Relaxed structures: amorphous SiO2/HfO2 with an oxide layer of 50% B and 50% Eu

Each slab has the added oxide between SiO2 below and HfO2 above. Learned potentials melted, quenched and relaxed it. DFT then relaxed only its middle, for up to 12 steps.

A slab (B4Eu4Hf24O108Si24), relaxed in r2SCAN:
164
Lattice="10.5 0 0 0 10.5 0 0 0 29" pbc="T T F"
O 8.869 8.301 5.322
O 10.175 5.834 5.443
O 0.759 0.532 5.579
O 0.396 3.266 5.625
O 6.502 7.397 5.569
O 6.655 10.052 5.572
O 6.299 2.237 5.708
O 8.28 4 5.723
O 0.887 8.255 5.883
Si 10.03 7.358 6.01
Si 7.415 8.677 5.966
Si 9.808 4.388 6.117
O 5.803 4.938 6.121
Si 6.811 3.659 6.315
Si 0.844 1.93 6.43
Si 6.358 0.833 6.553
Si 0.954 9.727 6.565
Si 6.037 6.415 6.764
O 2.39 1.992 6.993
O 2.43 9.941 7.233
O 4.859 0.7 7.269
O 4.779 7.23 7.406
O 7.738 0.859 7.452
O 10.222 1.77 7.629
O 9.678 7.114 7.573
O 7.6 8.695 7.608
O 10.159 9.803 7.587
Si 3.263 0.778 7.703
O 9.866 4.404 7.732
O 6.827 3.411 7.911
O 7.197 6.24 7.923
Si 9.21 0.554 8.098
Si 8.287 7.394 8.341
O 2.878 5.903 8.473
O 4.265 3.652 8.73
Si 3.914 7.117 8.749
Si 0.017 3.487 8.852
O 3.163 0.91 9.236
Si 5.784 3.302 9.205
O 1.517 3.802 9.185
O 3.213 8.452 9.534
Si 3.061 4.305 9.646
O 9.297 0.362 9.68
O 5.2 6.883 9.76
O 8.44 7.619 9.891
O 5.548 1.868 10.015
O 9.575 3.114 10.059
O 1.166 10.098 10.24
O 6.205 4.433 10.307
Si 3.974 1.51 10.491
Si 2.565 9.404 10.744
B 10.35 10.475 10.712
Si 5.25 5.671 10.789
O 3.194 2.856 10.857
O 3.687 5.221 10.905
Si 8.349 8.488 11.255
O 3.804 0.066 11.362
O 9.763 9.271 11.441
O 10.422 1.114 11.64
Si 9.888 2.608 11.61
O 6.95 9.119 11.631
O 5.91 6.283 12.129
O 2.248 8.608 12.127
O 0.412 3.738 12.186
O 8.567 7.236 12.375
O 8.506 2.814 12.475
Si 7.218 6.611 13.044
Eu 0.388 8.048 13.192
Eu 5.468 9.381 13.238
O 7.63 5.14 13.589
Si 0.637 4.369 13.677
O 0.788 5.954 13.749
Si 8.337 3.677 13.83
O 9.451 9.357 14.225
O 6.542 7.338 14.298
O 7.22 10.409 14.334
O 1.834 3.57 14.408
O 9.77 3.936 14.525
B 8.599 10.33 14.485
O 4.382 0.397 14.724
O 4.026 8.396 14.746
O 7.258 3.175 14.883
B 3.266 7.342 15.143
O 9.129 0.987 15.177
Eu 5.873 5.13 15.316
O 4.714 3.241 15.355
O 3.611 6.056 15.365
O 1.439 0.696 15.551
Eu 6.222 1.45 15.743
Hf 2.929 2.638 15.692
O 2.004 7.768 15.65
Hf 3.099 9.902 15.905
Si 10.421 0.963 16.152
O 9.059 7.656 16.609
B 7.891 7.026 16.81
O 7.558 5.641 16.933
Hf 1.879 5.988 16.865
O 3.582 1.133 16.973
O 10.383 2.335 17.067
O 2.634 4.016 17.077
O 0.01 5.242 17.433
O 6.876 7.803 17.402
O 10.182 10.367 17.372
O 7.092 0.244 17.55
O 7.07 2.937 17.562
Hf 8.88 3.761 17.764
O 3.478 9.244 17.797
Hf 8.443 9.257 17.918
O 3.533 6.13 18.057
O 1.363 7.367 18.366
Hf 3.478 0.776 18.971
O 4.762 2.456 18.975
Hf 3.414 4.076 18.976
Hf 0.157 1.214 19.072
Hf 6.757 1.534 19.073
O 1.977 2.261 19.068
Hf 10.272 6.42 19.095
Hf 6.712 6.489 19.107
O 8.939 2.389 19.205
O 8.655 7.632 19.235
Hf 3.398 7.777 19.162
O 8.666 5.036 19.408
O 5.318 4.997 19.527
O 5.285 7.727 19.522
O 5.291 0.061 19.579
O 1.708 4.994 19.613
O 1.696 10.27 19.555
O 8.838 10.341 19.555
O 3.475 1.078 21.146
O 10.471 1.083 21.146
O 6.979 1.082 21.15
O 3.477 6.329 21.155
O 6.982 6.331 21.154
O 10.475 6.334 21.158
O 3.474 3.802 21.344
O 6.979 3.805 21.349
O 3.48 9.052 21.34
O 6.983 9.054 21.344
O 10.479 9.053 21.346
O 10.478 3.807 21.354
Hf 1.727 4.92 21.642
Hf 5.227 4.92 21.635
Hf 8.729 4.923 21.643
Hf 1.729 10.169 21.626
Hf 5.231 10.169 21.629
Hf 8.73 10.173 21.632
Hf 3.475 2.331 22.731
Hf 6.977 2.334 22.736
Hf 10.476 2.331 22.736
Hf 3.48 7.585 22.736
Hf 6.981 7.585 22.737
Hf 10.479 7.587 22.741
O 1.725 1.038 23.097
O 5.226 1.038 23.102
O 8.727 1.04 23.107
O 1.729 6.292 23.112
O 5.232 6.289 23.107
O 8.728 6.293 23.116
O 1.729 3.48 23.169
O 5.223 3.48 23.159
O 8.726 3.482 23.168
O 1.732 8.734 23.159
O 5.23 8.732 23.158
O 8.73 8.736 23.164

A slab (B4Eu4Hf24O108Si24), relaxed in r2SCAN:
164
Lattice="10.5 0 0 0 10.5 0 0 0 29" pbc="T T F"
O 4.819 0.511 5.329
O 2.461 5.691 5.492
O 5.513 8.206 5.481
O 7.657 6.452 5.634
O 1.726 8.403 5.596
O 7.354 10.024 5.597
O 10.147 10.12 5.569
O 2.208 0.648 5.657
O 3.628 3.132 5.683
O 5.112 5.533 5.669
O 10.402 6.494 5.863
Si 5.764 9.775 5.924
Si 3.611 1.467 6.005
Si 3.704 4.766 6.095
Si 6.106 6.777 6.073
Si 1.471 6.856 6.13
Si 1.202 9.896 6.075
Si 8.765 9.824 6.413
Si 8.962 6.721 6.605
O 8.879 8.307 7.01
O 5.441 9.821 7.531
O 8.666 0.412 7.603
O 3.866 1.414 7.606
O 3.632 4.993 7.716
O 1.766 6.825 7.739
O 6.324 6.992 7.678
O 1.096 9.805 7.68
O 8.414 3.063 7.751
O 8.94 5.704 7.884
Si 5.03 0.634 8.423
Si 7.987 1.631 8.4
O 6.371 1.542 8.473
Si 3.048 6.274 8.561
Si 8.961 4.293 8.681
O 4.09 7.516 8.759
O 0.952 1.476 9.023
O 0.04 3.918 9.041
Si 5.649 7.185 9.129
Si 1.003 10.366 9.175
O 8.925 1.801 9.794
Si 10.444 2.438 9.806
O 4.732 0.167 9.9
O 7.84 4.327 9.914
O 10.185 9.818 9.92
O 5.693 5.785 9.953
O 6.283 8.355 10.031
O 2.676 5.824 10.06
O 2.241 10.044 10.17
O 0.727 7.556 10.382
Si 6.429 4.572 10.758
O 8.653 7.836 10.818
O 5.214 3.367 10.906
Si 10.082 8.565 10.951
Si 3.579 10.418 10.974
Si 1.624 6.462 11.091
O 0.515 2.609 11.331
Si 7.237 8.44 11.351
O 0.706 5.229 11.544
O 3.517 1.346 11.762
O 7.535 10.012 11.775
O 3.932 9.153 11.938
Si 4.184 2.81 12.04
Si 1.186 3.821 12.148
O 2.843 3.796 12.285
O 6.738 4.874 12.281
O 2.329 7.019 12.476
O 10.377 8.941 12.47
O 6.662 7.708 12.628
Si 3.205 8.296 13.123
Si 7.899 0.234 13.169
O 9.321 1.04 13.298
O 6.798 1.428 13.377
O 4.832 2.731 13.549
O 0.612 3.931 13.649
Eu 6.362 6.115 13.995
O 2.398 9.331 14.024
B 5.735 1.864 14.13
O 4.122 7.355 14.121
Eu 0.348 9.998 14.234
O 8.013 9.702 14.436
Eu 9.468 2.862 14.515
Eu 2.468 5.339 14.68
O 7.843 4.389 14.879
O 8.508 6.615 15.231
O 5.638 1.46 15.424
O 2.306 3.425 15.54
B 8.662 5.283 15.502
O 4.55 5.388 15.746
O 0.542 1.585 15.753
O 6.143 7.85 15.789
Hf 8.026 8.459 15.962
O 10.083 8.895 16.019
B 1.903 2.235 16.082
O 2.192 7.386 16.129
O 2.913 1.179 16.155
O 9.739 4.704 16.191
Hf 4.231 7.69 16.229
O 4.131 9.739 16.741
B 2.916 10.423 16.673
O 1.752 9.889 17.218
Hf 5.655 0.892 17.276
O 7.155 9.935 17.288
O 6.942 5.799 17.396
Hf 5.32 4.749 17.483
Hf 0.692 8.001 17.464
O 1.57 2.663 17.601
O 6.364 2.862 17.577
O 1.06 5.936 17.716
Hf 0.374 0.875 17.881
Hf 0.124 4.186 17.933
O 9.409 2.312 18.035
O 4.226 6.685 18.026
O 8.954 7.652 18.03
O 4.263 1.33 18.607
O 3.812 4.282 18.735
O 9.836 9.939 18.653
Hf 7.848 6.256 19.045
Hf 7.746 2.887 19.079
O 9.093 4.614 19.088
Hf 2.599 6.072 19.093
Hf 7.971 9.567 19.105
Hf 2.889 2.543 19.186
O 7.036 0.942 19.42
O 1.516 7.785 19.376
O 1.365 1.153 19.569
O 1.43 4.345 19.602
O 6.586 4.517 19.599
O 6.848 7.963 19.61
O 2.677 2.7 21.198
O 7.929 2.7 21.215
O 2.672 6.198 21.197
O 7.924 6.203 21.215
O 2.678 9.713 21.198
O 7.933 9.71 21.216
O 0.147 2.7 21.402
O 5.403 2.702 21.408
O 0.144 6.199 21.398
O 5.399 6.204 21.401
O 0.15 9.701 21.403
O 5.404 9.705 21.407
Hf 1.264 0.952 21.684
Hf 6.519 0.953 21.701
Hf 1.26 4.45 21.681
Hf 6.515 4.452 21.697
Hf 1.259 7.95 21.68
Hf 6.514 7.953 21.698
Hf 3.924 2.701 22.788
Hf 9.181 2.697 22.798
Hf 3.923 6.201 22.786
Hf 9.178 6.198 22.797
Hf 3.927 9.705 22.786
Hf 9.183 9.7 22.798
O 2.63 7.954 23.149
O 10.331 0.949 23.218
O 2.633 0.956 23.159
O 5.073 0.952 23.22
O 7.887 0.952 23.177
O 10.326 4.449 23.216
O 2.63 4.453 23.154
O 5.069 4.455 23.215
O 7.883 4.451 23.171
O 10.326 7.946 23.213
O 5.069 7.952 23.217
O 7.884 7.952 23.172

A slab (B4Eu4Hf24O108Si24), relaxed in r2SCAN:
164
Lattice="10.5 0 0 0 10.5 0 0 0 29" pbc="T T F"
O 3.666 2.724 5.33
O 3.032 5.545 5.254
O 1.016 7.548 5.288
O 10.329 9.98 5.479
O 8.821 7.913 5.555
O 4.324 0.111 5.715
O 6.169 8.656 5.679
O 1.853 0.997 5.862
O 6.963 6.157 5.919
Si 2.386 6.914 5.936
O 3.54 8.05 5.916
O 9.912 2.078 5.975
Si 3.625 4.202 6.02
Si 10.304 8.427 5.957
Si 3.38 1.358 6.182
Si 7.364 7.682 6.222
Si 0.332 0.782 6.297
Si 4.714 9.126 6.26
O 7.902 3.769 6.407
O 5.187 4.408 6.387
O 10.488 4.592 6.699
Si 9.413 3.357 6.842
Si 6.7 4.818 6.764
O 2.556 3.998 7.243
O 1.871 6.428 7.419
O 10.494 8.426 7.587
Si 1.29 4.928 7.655
O 3.558 1.579 7.789
O 7.48 7.823 7.822
O 0.295 0.471 7.901
O 4.841 9.188 7.861
O 9.469 2.91 8.403
O 6.757 5.049 8.376
Si 10.331 9.633 8.676
O 4.723 3.605 9.003
O 8.763 9.743 9.075
Si 4.165 2.1 9.194
O 0.972 4.477 9.175
Si 7.687 8.537 9.251
Si 4.988 9.742 9.391
O 5.163 0.852 9.518
Si 10.024 3.863 9.585
Si 5.987 4.423 9.65
O 9.138 5.18 9.809
O 6.37 9.133 9.918
O 0.628 9.248 10.016
O 8.175 7.503 10.373
O 3.829 9.21 10.4
O 3.219 2.255 10.513
O 5.451 5.741 10.456
O 6.813 3.469 10.624
O 10.031 3.009 10.948
Si 9.06 6.313 10.941
O 0.012 6.948 11.294
Si 0.5 8.483 11.444
Si 4.825 5.78 11.944
Si 3.499 8.674 11.906
Si 3.319 2.917 12.001
O 0.38 0.89 12.104
O 4.029 4.366 12.117
O 4.008 7.156 12.097
O 8.403 5.586 12.226
O 1.913 8.573 12.15
B 9.729 0.164 12.336
Si 0.369 2.505 12.276
Eu 7.836 2.869 12.433
O 1.787 3.186 12.419
O 9.89 9.252 12.394
O 8.51 0.628 12.59
O 3.968 1.851 13.03
O 4.031 9.714 13.03
O 5.939 5.844 13.104
O 9.922 3.018 13.457
Si 7.473 5.851 13.594
Si 3.683 0.524 13.944
O 6.497 1.941 13.917
O 7.747 4.428 14.334
O 7.998 7.131 14.362
Eu 8.567 9.296 14.544
O 2.209 0.653 14.56
O 0.843 5.907 14.612
B 6.504 2.278 15.113
Eu 9.892 4.459 15.13
O 9.807 0.426 15.162
O 4.671 0.475 15.25
O 6.623 9.658 15.767
Hf 0.877 0.984 16.006
Hf 1.415 6.996 16.069
O 3.038 8.081 16.081
O 10.431 8.329 16.071
B 5.476 10.291 16.095
O 0.632 2.987 16.239
O 6.551 2.501 16.353
O 5.074 10.258 17.495
O 1.102 5.367 17.561
O 1.88 10.387 17.555
O 8.681 7.13 17.707
O 8.727 4.178 17.838
O 5.431 4.95 17.767
O 10.357 1.331 17.871
O 4.968 7.599 17.893
Eu 6.904 8.531 17.891
Hf 3.325 8.715 17.937
O 8.684 9.924 17.902
Hf 6.718 3.56 18.102
O 1.502 7.833 18.105
Hf 10.087 8.526 18.079
Hf 0.175 3.392 18.239
O 2.212 2.675 18.753
O 4.604 2.567 18.895
O 7.087 1.775 19.026
B 3.427 3.267 19.074
Hf 1.445 0.782 19.342
Hf 8.608 5.902 19.34
Hf 5.096 6.144 19.305
Hf 5.309 0.676 19.369
Hf 8.851 0.8 19.358
Hf 1.484 6.226 19.409
O 6.912 7.005 19.585
O 3.298 7.158 19.588
O 3.399 4.505 19.705
O 10.212 7.196 19.693
O 3.426 10.207 19.689
O 10.473 4.702 19.827
O 6.806 9.895 19.818
O 10.474 9.891 19.786
O 6.986 4.505 19.862
O 10.354 2.108 19.973
O 1.651 0.548 21.466
O 8.661 0.544 21.47
O 5.158 0.55 21.461
O 1.648 5.796 21.467
O 5.157 5.795 21.463
O 8.653 5.794 21.466
O 5.16 8.525 21.646
O 1.652 3.271 21.655
O 5.155 3.274 21.656
O 8.652 3.267 21.656
O 1.656 8.523 21.658
O 8.662 8.52 21.658
Hf 3.402 4.391 21.948
Hf 6.906 4.392 21.95
Hf 10.401 4.39 21.948
Hf 3.409 9.643 21.945
Hf 6.912 9.643 21.945
Hf 10.409 9.643 21.956
Hf 1.654 1.807 23.047
Hf 5.156 1.808 23.045
Hf 1.653 7.057 23.047
Hf 5.156 7.06 23.04
Hf 8.655 7.055 23.048
Hf 8.654 1.806 23.051
O 3.41 0.519 23.412
O 6.906 0.519 23.414
O 10.409 0.518 23.427
O 3.403 5.771 23.413
O 6.906 5.769 23.419
O 10.403 5.766 23.419
O 3.403 2.959 23.475
O 6.904 2.96 23.48
O 10.402 2.958 23.476
O 3.409 8.21 23.47
O 6.904 8.211 23.47
O 10.406 8.208 23.483

A slab (B4Eu4Hf24O108Si24), relaxed in r2SCAN:
164
Lattice="10.5 0 0 0 10.5 0 0 0 29" pbc="T T F"
O 9.397 2.346 5.262
O 0.727 4.237 5.296
O 8.346 4.826 5.269
O 1.41 1.772 5.732
Si 9.644 3.925 5.664
O 10.32 10.194 5.753
O 3.377 3.662 5.939
O 6.551 6.678 5.876
Si 10.37 1.303 6.048
Si 1.814 3.294 6.142
O 2.364 9.515 6.257
Si 7.235 5.285 6.386
O 6.019 4.172 6.531
O 4.699 8.564 6.481
Si 0.819 9.331 6.708
O 4.219 6.012 6.801
Si 4.443 4.417 6.923
Si 5.361 7.169 6.868
O 0.429 7.787 7.036
O 9.6 4.135 7.251
Si 3.451 9.07 7.385
O 9.992 1.498 7.63
O 1.483 3.366 7.74
O 7.773 5.666 7.895
O 2.749 7.837 8.223
O 0.869 9.965 8.208
O 4.112 3.984 8.448
Si 0.24 4.218 8.369
Si 1.226 7.245 8.385
O 5.928 7.349 8.396
O 4.053 10.207 8.388
O 0.948 5.666 8.481
Si 10.428 0.563 8.883
Si 7.115 6.504 9.137
O 8.961 10.371 9.26
O 9.943 3.707 9.659
Si 4.596 0.358 9.777
O 6.249 0.545 9.838
O 0.693 7.85 9.758
O 3.914 1.809 9.893
Si 3.783 3.425 9.95
O 8.159 7.397 10.017
O 0.476 1.351 10.16
Si 7.823 0.358 10.309
O 6.436 5.578 10.251
O 2.307 3.906 10.442
Si 9.973 2.521 10.76
O 8.516 1.741 10.915
O 4.051 9.932 11.027
O 4.818 3.876 11.143
Si 0.801 7.427 11.303
O 7.667 9.598 11.355
O 0.74 5.829 11.47
Si 8.376 8.091 11.484
Si 6.11 4.786 11.608
Si 1.427 4.371 11.776
O 2.222 8.037 11.86
O 9.951 8.12 11.886
O 0.226 3.238 11.985
O 7.477 3.913 11.975
Si 3.22 9.25 12.244
O 7.577 7.579 12.793
O 2.328 4.493 13.044
O 5.75 5.54 12.999
O 2.301 10.333 13.035
B 7.429 3.088 13.07
O 4.42 8.778 13.29
O 8.656 0.197 13.381
O 6.26 2.774 13.698
O 8.621 2.745 13.765
Eu 6.946 9.504 13.813
Eu 4.147 4.275 14.118
O 0.423 1.28 14.239
Si 9.3 1.319 14.274
Si 1.33 10.444 14.317
B 4.547 8.007 14.461
O 0.42 9.135 14.583
O 3.674 2.293 14.841
Eu 7.283 6.351 14.857
O 3.474 7.297 14.904
O 5.742 8.008 15.066
O 8.715 8.359 15.262
O 2.343 0.108 15.636
B 9.953 8.825 15.557
O 5.142 0.22 15.752
Si 3.75 1.054 15.767
O 8.739 1.121 15.803
Eu 7.165 2.9 15.776
O 8.512 4.75 15.8
O 5.611 4.88 15.793
O 2.35 5.504 15.903
B 3.208 6.526 16.027
O 10.354 9.182 16.883
O 3.809 6.725 17.294
O 3.539 1.35 17.408
O 0.121 3.838 17.511
O 7.158 6.491 17.488
O 7.098 9.304 17.527
O 6.969 1.343 17.567
O 0.058 6.367 17.577
Hf 8.769 0.017 17.689
O 0.134 1.037 17.711
O 3.591 4.094 17.712
Hf 8.899 5.066 17.75
O 3.604 9.346 17.711
O 7.065 3.968 17.754
Hf 1.725 5.013 17.825
Hf 5.368 5.106 17.835
Hf 1.809 10.365 17.826
Hf 5.407 10.329 17.869
Hf 7.162 7.791 19.001
Hf 0.085 2.497 19.082
Hf 3.593 2.59 19.112
Hf 0.007 7.651 19.076
Hf 3.627 7.809 19.062
O 1.639 8.826 19.071
O 8.953 8.908 19.093
Hf 7.075 2.548 19.181
O 8.884 3.606 19.291
O 5.404 8.841 19.309
O 1.802 3.57 19.359
O 5.327 3.628 19.396
O 1.937 6.324 19.441
O 1.972 1.025 19.491
O 5.277 1.077 19.502
O 8.759 1.069 19.47
O 5.274 6.373 19.466
O 8.814 6.357 19.529
O 0.085 2.213 21.165
O 3.591 2.209 21.163
O 7.091 2.211 21.163
O 0.083 7.464 21.177
O 3.59 7.461 21.175
O 7.091 7.463 21.176
O 0.093 4.937 21.37
O 3.593 4.935 21.366
O 7.094 4.936 21.368
O 0.091 10.184 21.363
O 3.592 10.182 21.36
O 7.093 10.183 21.363
Hf 1.842 0.798 21.646
Hf 5.344 0.797 21.646
Hf 8.841 0.801 21.649
Hf 5.344 6.049 21.66
Hf 1.842 6.05 21.66
Hf 8.842 6.053 21.663
Hf 3.593 3.46 22.749
Hf 0.092 3.461 22.752
Hf 7.093 3.46 22.751
Hf 0.091 8.717 22.759
Hf 3.592 8.716 22.755
Hf 7.092 8.715 22.758
O 1.841 2.167 23.117
O 5.342 2.166 23.118
O 8.841 2.168 23.123
O 1.839 7.421 23.13
O 5.341 7.42 23.132
O 8.839 7.421 23.138
O 1.846 4.608 23.183
O 5.343 4.607 23.182
O 8.844 4.609 23.184
O 1.843 9.863 23.177
O 5.341 9.863 23.178
O 8.842 9.864 23.18

A slab (B4Eu4Hf24O108Si24), relaxed in r2SCAN:
164
Lattice="10.5 0 0 0 10.5 0 0 0 29" pbc="T T F"
O 9.19 0.723 5.236
O 6.332 1.3 5.215
O 3.861 0.31 5.378
O 1.359 10.039 5.462
O 3.289 8.157 5.642
O 3.444 5.372 5.795
Si 7.74 1.018 5.989
Si 2.856 9.693 6.024
Si 10.483 0.13 6.107
Si 4.929 1.329 6.069
O 4.402 2.863 6.149
Si 3.821 6.833 6.421
O 5.456 6.79 6.438
Si 3.469 4.04 6.744
O 7.414 4.981 6.708
O 1.947 3.514 6.794
O 8.003 7.577 6.804
O 7.447 10.14 6.771
O 9.841 3.925 6.942
O 0.426 1.409 6.977
O 7.867 2.301 6.976
O 9.927 9.384 6.98
Si 6.879 6.454 7.133
Si 0.567 2.962 7.368
Si 8.284 3.799 7.404
Si 8.409 9.022 7.409
O 5.157 0.792 7.602
O 3.045 9.826 7.655
O 3.082 6.84 7.899
O 3.98 4.497 8.249
O 5.314 8.679 8.422
Si 4.472 10.071 8.428
O 6.716 6.516 8.752
O 0.556 2.949 8.986
O 8.104 3.951 8.995
O 8.279 9.181 9.001
Si 3.432 5.796 9.072
Si 5.707 7.514 9.523
O 4.018 0.117 9.863
O 2.151 5.381 9.929
O 4.484 6.584 10.034
O 1.372 0.956 10.485
Si 0.638 2.391 10.479
Si 8.045 8.746 10.536
Si 8.321 3.592 10.584
O 6.524 8.185 10.738
Si 2.773 0.153 10.937
O 9.571 2.573 10.92
O 9.115 7.569 10.862
O 2.38 9.115 11.221
O 7.106 2.862 11.374
O 8.493 5.032 11.351
O 1.455 3.397 11.496
Si 1.772 4.971 11.453
O 8.241 9.946 11.583
O 0.396 5.907 11.706
Si 9.319 6.298 11.831
O 3.356 1.012 12.154
O 2.737 5.646 12.511
Eu 1.721 7.672 12.587
B 7.259 2.645 12.743
Si 7.945 10.341 13.129
O 7.234 1.304 13.221
O 9.185 6.955 13.336
O 7.416 3.563 13.697
O 6.862 9.323 13.798
O 9.34 10.446 13.93
O 1.665 9.698 13.985
Eu 3.301 1.39 14.18
O 2.767 7.419 14.596
O 4.249 9.624 14.56
O 3.736 3.604 14.82
Si 9.487 7.017 14.948
Si 5.759 8.876 14.917
Si 2.801 8.965 14.949
O 5.519 7.302 15
O 0.357 6.149 15.073
O 5.254 1.836 15.262
O 1.368 1.599 15.378
B 4.874 3.142 15.417
Hf 0.173 10.275 15.415
Eu 4.043 5.79 15.536
Eu 7.442 2.366 15.568
O 10.413 3.913 15.633
O 9.803 8.463 15.593
B 0.721 5.027 15.75
O 8.299 6.302 15.771
O 9.505 1.511 16.107
O 5.702 4.006 16.11
Si 0.306 2.462 16.255
O 2.142 9.416 16.323
O 6.124 9.511 16.331
O 1.851 4.991 16.509
B 7.795 6.497 17.011
O 7.173 5.51 17.708
O 0.331 10.45 17.677
O 0.86 2.718 17.778
O 7.955 7.643 17.796
O 7.244 2.585 17.889
O 4.13 5.306 17.883
O 3.995 8.006 17.988
O 3.969 0.008 18.075
O 4.068 2.789 18.066
O 0.546 7.962 18.194
O 7.612 10.289 18.215
Hf 2.484 4.019 18.26
Hf 5.818 4 18.306
Hf 5.673 9.434 18.268
Hf 2.258 9.296 18.364
Hf 9.328 9.26 18.418
O 9.346 5.572 19.444
Hf 7.593 1.421 19.523
Hf 0.421 1.524 19.539
O 2.161 5.559 19.473
Hf 4.092 6.696 19.489
Hf 4.011 1.397 19.56
Hf 7.594 6.523 19.607
Hf 0.453 6.649 19.649
O 2.122 0.33 19.683
O 9.426 0.204 19.824
O 5.765 0.346 19.759
O 5.816 5.473 19.803
O 5.867 8.021 19.841
O 9.296 2.688 20.005
O 5.793 2.819 20.013
O 2.262 2.86 19.972
O 2.396 8.051 20.033
O 9.207 8.046 20.056
O 0.548 1.658 21.647
O 4.045 1.659 21.649
O 7.547 1.658 21.648
O 0.548 6.909 21.651
O 4.045 6.908 21.652
O 7.544 6.91 21.652
O 0.545 4.18 21.84
O 4.046 4.18 21.845
O 7.546 4.18 21.843
O 0.546 9.43 21.843
O 4.049 9.432 21.841
O 7.545 9.43 21.846
Hf 2.295 3.062 22.133
Hf 5.796 3.063 22.133
Hf 9.296 3.062 22.132
Hf 2.297 8.312 22.136
Hf 5.795 8.311 22.138
Hf 9.296 8.312 22.137
Hf 0.547 0.397 23.229
Hf 4.048 0.397 23.23
Hf 7.547 0.396 23.231
Hf 0.546 5.645 23.23
Hf 4.045 5.646 23.233
Hf 7.546 5.646 23.231
O 2.295 1.686 23.605
O 5.797 1.68 23.6
O 9.296 1.682 23.601
O 2.296 6.936 23.608
O 5.793 6.931 23.608
O 9.296 6.933 23.605
O 2.293 4.495 23.659
O 5.797 4.491 23.662
O 9.296 4.493 23.66
O 2.297 9.746 23.658
O 5.795 9.74 23.667
O 9.297 9.742 23.663

A slab (B4Eu4Hf24O108Si24), relaxed in r2SCAN:
164
Lattice="10.5 0 0 0 10.5 0 0 0 29" pbc="T T F"
O 3.067 4.83 5.309
O 5.625 4.54 5.429
O 4.667 7.1 5.377
O 2.52 8.545 5.504
O 5.421 1.825 5.69
O 1.335 2.779 5.719
Si 4.436 5.567 5.823
O 0.04 7.7 5.839
O 4.965 9.688 5.822
O 0.708 10.421 5.761
O 9.241 5.176 5.949
Si 4.02 8.399 6.113
O 3.071 0.876 6.21
O 7.597 3.036 6.188
Si 1.106 8.886 6.221
Si 1.522 1.25 6.324
Si 5.995 3.208 6.294
Si 2.011 4.146 6.351
Si 4.64 0.647 6.455
Si 10.241 6.297 6.617
O 1.077 5.396 6.805
Si 8.636 4.002 6.919
O 4.352 5.691 7.444
O 9.753 3.099 7.66
O 2.792 3.655 7.704
O 3.855 8.33 7.743
O 5.402 3.393 7.818
O 1.316 8.785 7.848
O 1.115 1.322 7.869
O 5.012 0.699 8.04
O 9.558 6.74 8.036
O 7.817 4.798 8.075
Si 4.153 4.334 8.303
Si 10.461 2.067 8.678
Si 2.661 8.774 8.765
Si 8.626 5.834 9.005
O 9.519 0.938 9.367
O 3.186 10.11 9.502
Si 4.563 0.464 9.574
O 3.923 4.66 9.825
O 9.639 4.957 9.851
O 0.555 2.869 9.96
O 7.694 6.69 10.007
O 2.189 7.803 9.987
Eu 1.219 5.391 10.236
O 4.2 1.814 10.421
O 5.799 10.254 10.369
O 0.141 9.387 10.639
Si 9.766 0.21 10.821
Si 1.097 8.212 11.248
Si 4.327 5.163 11.337
O 8.275 0.011 11.412
O 5.682 5.964 11.356
O 0.264 6.885 11.424
Si 7.227 6.407 11.536
Si 0.163 2.813 11.61
Si 6.709 0.212 11.66
O 0.161 1.179 11.804
O 3.04 5.902 11.846
Si 4.683 2.188 11.948
O 6.25 1.739 12.004
O 1.14 4.019 11.982
O 4.485 3.778 12.214
O 7.208 7.83 12.299
O 9.273 3.121 12.409
O 7.963 5.296 12.42
O 1.894 8.653 12.575
O 6.221 9.858 12.965
O 3.845 1.43 13.087
B 6.311 8.49 13.065
Si 8.519 4.141 13.406
Eu 2.425 4.714 13.716
O 1.76 2.459 13.868
O 5.401 7.95 13.92
B 2.735 1.529 13.967
Si 1.405 8.254 14.123
O 7.252 3.408 14.242
O 1.323 6.628 14.37
B 5.411 6.655 14.522
O 0.168 9.198 14.461
O 9.336 4.697 14.721
O 4.219 6.007 14.668
O 2.634 0.599 14.929
O 8.571 1.237 14.889
O 6.604 6.145 14.864
Eu 0.218 0.802 14.996
O 2.674 8.523 15.137
Si 7.272 2.026 15.299
Eu 4.475 9.958 15.393
O 5.893 1.232 15.553
O 2.204 4.835 15.941
Hf 7.509 4.846 16.063
Hf 2.945 6.777 16.169
Hf 0.295 4.985 16.479
O 4.745 8.027 16.516
O 0.182 2.888 16.572
O 7.242 2.91 16.721
O 1.085 6.951 17.112
O 8.935 5.529 17.248
O 0.424 0.605 17.301
O 4.308 0.329 17.608
B 0.367 1.974 17.561
O 6.434 5.473 17.571
O 3.821 6.133 17.939
O 7.256 0.126 18.05
Hf 5.808 1.579 18.006
Hf 5.542 7.309 18.145
O 0.747 4.847 18.415
O 4.745 3.249 18.651
O 7.481 7.63 18.766
O 0.506 2.232 18.901
Hf 0.801 7.178 19.057
O 9.88 8.758 19.138
O 2.006 8.877 19.127
Hf 7.753 5.54 19.167
O 8.53 3.715 19.308
Hf 0.556 10.458 19.34
Hf 4.021 4.859 19.448
O 5.122 8.613 19.499
Hf 7.933 9.541 19.467
Hf 3.85 10.09 19.464
Hf 10.359 3.889 19.811
O 5.503 0.871 19.903
O 5.707 5.87 19.92
O 9.235 0.578 20.013
O 2.29 0.797 20.025
O 2.265 6.074 20.035
O 9.556 6.09 19.968
O 0.495 4.809 21.589
O 3.993 4.807 21.59
O 7.492 4.808 21.588
O 0.494 10.059 21.587
O 3.993 10.057 21.588
O 7.494 10.058 21.586
O 0.495 2.086 21.782
O 3.995 2.085 21.783
O 7.494 2.085 21.781
O 0.495 7.336 21.782
O 3.994 7.334 21.785
O 7.495 7.335 21.781
Hf 2.244 0.972 22.072
Hf 5.744 0.972 22.071
Hf 9.245 0.973 22.07
Hf 2.244 6.221 22.074
Hf 5.744 6.221 22.073
Hf 9.245 6.222 22.073
Hf 0.495 3.557 23.171
Hf 3.995 3.557 23.173
Hf 7.494 3.557 23.172
Hf 0.495 8.809 23.172
Hf 3.995 8.807 23.173
Hf 7.495 8.808 23.169
O 2.242 4.852 23.548
O 5.744 4.853 23.548
O 9.244 4.851 23.545
O 2.242 10.103 23.546
O 5.745 10.103 23.545
O 9.243 10.102 23.543
O 2.245 2.41 23.596
O 5.744 2.412 23.596
O 9.244 2.41 23.595
O 2.244 7.661 23.598
O 5.746 7.663 23.595
O 9.245 7.661 23.597
